Relaxed surfaces of GdIn13Se21 (P3)

Miller indices refer to the conventional cell with roughly a = 10.5 Å, c = 9.6 Å. A slab's termination, or an adsorbate's site, needn't be the most stable one. Unless it was free, the lattice is the bulk crystal's, which may come from another functional.

A (0001) slab (2 Gd, 26 In and 42 Se atoms, net moment 14 μB), relaxed in r2SCAN+rVV10 with the first 28 atoms held:
70
Lattice="10.5472 0 0 -5.2736 9.1341 0 0 0 31.635" pbc="T T F"
In 0 6.089 12.795
In 6.035 0.979 12.941
In 3.104 3.418 12.941
In 6.682 4.737 12.941
In -0.782 2.346 13.036
In 3.633 7.284 13.036
In -2.851 8.638 13.036
Se 0 0 13.977
Se 0.872 3.991 14.235
Se -2.253 6.383 14.235
Se 1.381 7.894 14.235
Se 3.788 1.299 14.357
Se 7.528 2.631 14.357
Se 4.505 5.204 14.357
Se -0.745 2.138 17.278
Se 3.795 7.42 17.278
Se -3.05 8.71 17.278
Se 5.944 0.838 17.483
Se 3.027 3.567 17.483
Se 6.849 4.729 17.483
Se 0 6.089 17.566
In 3.657 1.289 18.694
In 7.602 2.523 18.694
In 0.678 3.802 18.72
In 4.562 5.322 18.694
In -2.32 6.646 18.72
In 1.642 7.82 18.72
Gd 0 0 18.964
Se -0.756 2.15 7.675
Se 3.79 7.405 7.675
Se -3.034 8.714 7.675
Se 5.941 0.838 7.891
Se 3.028 3.57 7.891
Se 6.851 4.727 7.891
Se 0 6.089 8.005
In 3.656 1.293 9.101
In 7.599 2.52 9.101
In 0.676 3.791 9.134
In 4.566 5.321 9.101
In -2.329 6.653 9.134
In 1.652 7.824 9.134
Gd 0 0 9.339
Se 8.1 0.54 10.964
Se 1.691 1.85 10.964
Se 6.03 6.745 10.964
Se -1.309 4.151 11.095
Se 2.334 5.925 11.095
Se -1.024 8.193 11.095
Se 5.274 3.045 11.206
Se 8.104 0.575 20.571
Se 1.72 1.828 20.571
Se 5.997 6.73 20.571
Se -1.298 4.163 20.659
Se 2.318 5.928 20.659
Se -1.019 8.177 20.659
Se 5.274 3.045 20.851
In 0 6.089 22.369
In 6.046 0.995 22.582
In -0.803 2.332 22.589
In 3.112 3.401 22.582
In 6.663 4.739 22.582
In 3.655 7.273 22.589
In -2.852 8.663 22.589
Se 0 0 23.559
Se 0.851 3.978 23.807
Se -2.255 6.408 23.807
Se 1.403 7.883 23.807
Se 3.787 1.271 23.989
Se 7.553 2.644 23.989
Se 4.481 5.219 23.989
